Relaxed crystal structures

Ta2RhH2 (I4/mmm), relaxed in r2SCAN:
{"group": "I4/mmm", "cell": {"a": 2.913, "c": 12.747}, "sites": [["Ta", "4e", 0, 0, 0.3531], ["Rh", "2a", 0, 0, 0], ["H", "4d", 0, 0.5, 0.25]]}

Ta2RhH2 (I4/mmm), relaxed in PBEsol:
{"group": "I4/mmm", "cell": {"a": 2.897, "c": 12.703}, "sites": [["Ta", "4e", 0, 0, 0.3532], ["Rh", "2a", 0, 0, 0], ["H", "4d", 0, 0.5, 0.25]]}
